Relaxed structures: P4/mmm FePt(100) on Fddd Sc2S3(001)

4 cells of FePt(100) on 1 of Sc2S3(001), with [02-1] along [110]; the film is strained by −0.4% and −4.8% in the plane and +2.9% along its normal. The learned potential PET-MAD placed the film on the substrate, for up to three pairs of terminations. DFT then relaxed up to 6 Å on each side of the interface, with the rest of the substrate held and the rest of the film rigid, and the same atoms of each slab alone.

The interface (20 Fe, 20 Pt, 24 S and 16 Sc atoms), relaxed in r2SCAN+rVV10:
80
Lattice="6.3706 0 0 2.0897 6.0181 0 0 0 48" pbc="T T F"
S 2.259 1.589 6.919
S 6.2 4.431 6.915
Sc 4.229 3.014 7.18
Sc 3.185 0.003 8.691
Sc 7.413 3.011 8.655
S 5.282 1.504 8.784
S 3.172 4.516 8.785
S 2.132 1.573 10.519
S 6.33 4.447 10.52
Sc 4.229 3.01 10.635
Sc 1.045 3.009 12.397
S 5.3 1.571 12.456
S 3.16 4.447 12.456
Sc 0 0 14.189
S 2.082 1.552 14.242
S 6.379 4.466 14.242
Sc 4.23 3.009 14.295
S 5.363 1.483 16.029
S 3.097 4.535 16.029
Sc 1.045 3.009 16.087
Sc 0 0 17.91
S 2.052 1.526 17.969
S 6.408 4.492 17.969
Sc 3.185 0 19.702
S 5.334 1.457 19.755
Sc 1.045 3.009 19.808
S 3.126 4.561 19.755
S 2.115 1.438 21.542
S 6.345 4.58 21.542
Sc 0 0 21.601
Sc 3.185 0 23.389
S 5.293 1.449 23.472
S 3.167 4.569 23.473
S 2.139 1.495 25.232
Sc 4.23 3.009 25.185
S 6.322 4.522 25.23
Sc 0 0 25.263
Sc 5.276 6.016 26.979
S 5.288 1.52 27.112
S 3.171 4.498 27.112
Fe 0.929 0.797 28.671
Fe 3.17 2.389 28.668
Fe 5.292 3.623 28.667
Fe 7.531 5.213 28.673
Pt 5.275 6.014 29.854
Pt 1.045 3.005 30.023
Pt 5.287 1.492 30.148
Pt 3.175 4.519 30.148
Fe 1.073 0.748 31.438
Fe 3.168 2.239 31.442
Fe 5.294 3.771 31.442
Fe 7.388 5.262 31.438
Pt 1.045 3.005 32.835
Pt 5.275 6.014 32.809
Pt 5.299 1.499 32.865
Pt 3.161 4.511 32.865
Fe 1.058 0.748 34.193
Fe 3.173 2.253 34.193
Fe 5.288 3.757 34.193
Fe 7.403 5.262 34.193
Pt 5.3 1.501 35.596
Pt 1.045 3.005 35.596
Pt 3.16 4.51 35.596
Pt 5.275 6.014 35.596
Fe 1.058 0.748 36.999
Fe 3.173 2.253 36.999
Fe 5.288 3.757 36.999
Fe 7.403 5.262 36.999
Pt 5.3 1.501 38.402
Pt 1.045 3.005 38.402
Pt 3.16 4.51 38.402
Pt 5.275 6.014 38.402
Fe 1.058 0.748 39.805
Fe 3.173 2.253 39.805
Fe 5.288 3.757 39.805
Fe 7.403 5.262 39.805
Pt 5.3 1.501 41.209
Pt 1.045 3.005 41.209
Pt 3.16 4.51 41.209
Pt 5.275 6.014 41.209

The strained slab of P4/mmm FePt(100) alone (20 Fe and 20 Pt atoms), relaxed in r2SCAN+rVV10:
40
Lattice="6.3706 0 0 2.0897 6.0181 0 0 0 25.92" pbc="T T F"
Fe 1.048 0.739 6.953
Fe 3.163 2.244 6.953
Fe 5.278 3.748 6.953
Fe 7.393 5.253 6.953
Pt 5.291 1.492 8.079
Pt 7.406 2.996 8.079
Pt 3.15 4.501 8.079
Pt 5.265 6.005 8.079
Fe 1.048 0.739 9.494
Fe 3.163 2.244 9.494
Fe 5.278 3.748 9.494
Fe 7.393 5.253 9.494
Pt 5.291 1.492 10.894
Pt 7.406 2.996 10.894
Pt 3.15 4.501 10.894
Pt 5.265 6.005 10.894
Fe 1.048 0.739 12.258
Fe 3.163 2.244 12.258
Fe 5.278 3.748 12.258
Fe 7.393 5.253 12.258
Pt 5.291 1.492 13.662
Pt 7.406 2.996 13.662
Pt 3.15 4.501 13.662
Pt 5.265 6.005 13.662
Fe 1.048 0.739 15.065
Fe 3.163 2.244 15.065
Fe 5.278 3.748 15.065
Fe 7.393 5.253 15.065
Pt 5.291 1.492 16.468
Pt 7.406 2.996 16.468
Pt 3.15 4.501 16.468
Pt 5.265 6.005 16.468
Fe 1.048 0.739 17.871
Fe 3.163 2.244 17.871
Fe 5.278 3.748 17.871
Fe 7.393 5.253 17.871
Pt 5.291 1.492 19.274
Pt 7.406 2.996 19.274
Pt 3.15 4.501 19.274
Pt 5.265 6.005 19.274

The interface (20 Fe, 20 Pt, 24 S and 16 Sc atoms), relaxed in r2SCAN+rVV10:
80
Lattice="6.3706 0 0 2.0897 6.0181 0 0 0 48" pbc="T T F"
S 2.259 1.589 6.595
S 6.2 4.431 6.591
Sc 4.229 3.014 6.855
Sc 7.413 3.011 8.331
Sc 3.185 0.003 8.367
S 5.282 1.504 8.46
S 3.172 4.516 8.46
S 2.132 1.573 10.195
S 6.33 4.447 10.196
Sc 4.229 3.01 10.311
S 5.3 1.571 12.131
Sc 1.045 3.009 12.072
S 3.16 4.447 12.131
Sc 0 0 13.865
S 2.082 1.552 13.918
S 6.379 4.466 13.918
Sc 4.23 3.009 13.971
S 5.363 1.483 15.704
S 3.097 4.535 15.704
Sc 1.045 3.009 15.763
Sc 0 0 17.586
S 2.052 1.526 17.644
S 6.408 4.492 17.644
Sc 3.185 0 19.378
S 5.334 1.457 19.431
S 3.126 4.561 19.431
Sc 1.045 3.009 19.484
S 2.115 1.438 21.218
S 6.345 4.58 21.218
Sc 0 0 21.276
Sc 3.187 0 23.052
S 5.307 1.427 23.167
S 3.186 4.555 23.157
S 2.125 1.517 24.872
Sc 4.258 2.995 24.905
S 6.321 4.53 24.925
Sc 2.097 5.981 24.972
Sc 3.159 0.044 26.565
S 5.337 1.461 26.771
S 3.219 4.435 26.767
Pt 4.51 0.407 28.841
Pt 6.605 1.916 28.813
Pt 2.351 3.419 28.815
Pt 4.464 4.902 28.842
Fe 2.372 1.148 30.147
Fe 4.487 2.642 30.2
Fe 6.609 4.151 30.156
Fe 2.36 5.661 30.197
Pt 4.509 0.379 31.581
Pt 6.63 1.888 31.568
Pt 2.368 3.389 31.568
Pt 4.49 4.897 31.581
Fe 2.382 1.137 32.98
Fe 4.499 2.639 32.973
Fe 6.615 4.141 32.98
Fe 2.358 5.648 32.974
Pt 4.511 0.382 34.324
Pt 6.627 1.886 34.324
Pt 2.371 3.391 34.324
Pt 4.486 4.895 34.324
Fe 2.384 1.134 35.727
Fe 4.499 2.639 35.727
Fe 6.614 4.143 35.727
Fe 2.358 5.648 35.727
Pt 4.511 0.382 37.13
Pt 6.627 1.886 37.13
Pt 2.371 3.391 37.13
Pt 4.486 4.895 37.13
Fe 2.384 1.134 38.534
Fe 4.499 2.639 38.534
Fe 6.614 4.143 38.534
Fe 2.358 5.648 38.534
Pt 4.511 0.382 39.937
Pt 6.627 1.886 39.937
Pt 2.371 3.391 39.937
Pt 4.486 4.895 39.937
Fe 2.384 1.134 41.34
Fe 4.499 2.639 41.34
Fe 6.614 4.143 41.34
Fe 2.358 5.648 41.34

The strained slab of P4/mmm FePt(100) alone (20 Fe and 20 Pt atoms), relaxed in r2SCAN+rVV10:
40
Lattice="6.3706 0 0 2.0897 6.0181 0 0 0 25.92" pbc="T T F"
Pt 4.519 0.373 6.769
Pt 6.634 1.877 6.769
Pt 2.378 3.382 6.769
Pt 4.493 4.886 6.769
Fe 2.391 1.125 8.044
Fe 4.506 2.63 8.044
Fe 6.621 4.134 8.044
Fe 2.365 5.639 8.044
Pt 4.518 0.372 9.514
Pt 6.633 1.877 9.514
Pt 2.378 3.381 9.514
Pt 4.493 4.886 9.514
Fe 2.39 1.125 10.913
Fe 4.505 2.629 10.913
Fe 6.62 4.134 10.913
Fe 2.365 5.638 10.913
Pt 4.518 0.372 12.258
Pt 6.633 1.877 12.258
Pt 2.377 3.381 12.258
Pt 4.492 4.886 12.258
Fe 2.39 1.125 13.662
Fe 4.505 2.629 13.662
Fe 6.62 4.134 13.662
Fe 2.365 5.638 13.662
Pt 4.518 0.372 15.065
Pt 6.633 1.877 15.065
Pt 2.377 3.381 15.065
Pt 4.492 4.886 15.065
Fe 2.39 1.125 16.468
Fe 4.505 2.629 16.468
Fe 6.62 4.134 16.468
Fe 2.365 5.638 16.468
Pt 4.518 0.372 17.871
Pt 6.633 1.877 17.871
Pt 2.377 3.381 17.871
Pt 4.492 4.886 17.871
Fe 2.39 1.125 19.274
Fe 4.505 2.629 19.274
Fe 6.62 4.134 19.274
Fe 2.365 5.638 19.274
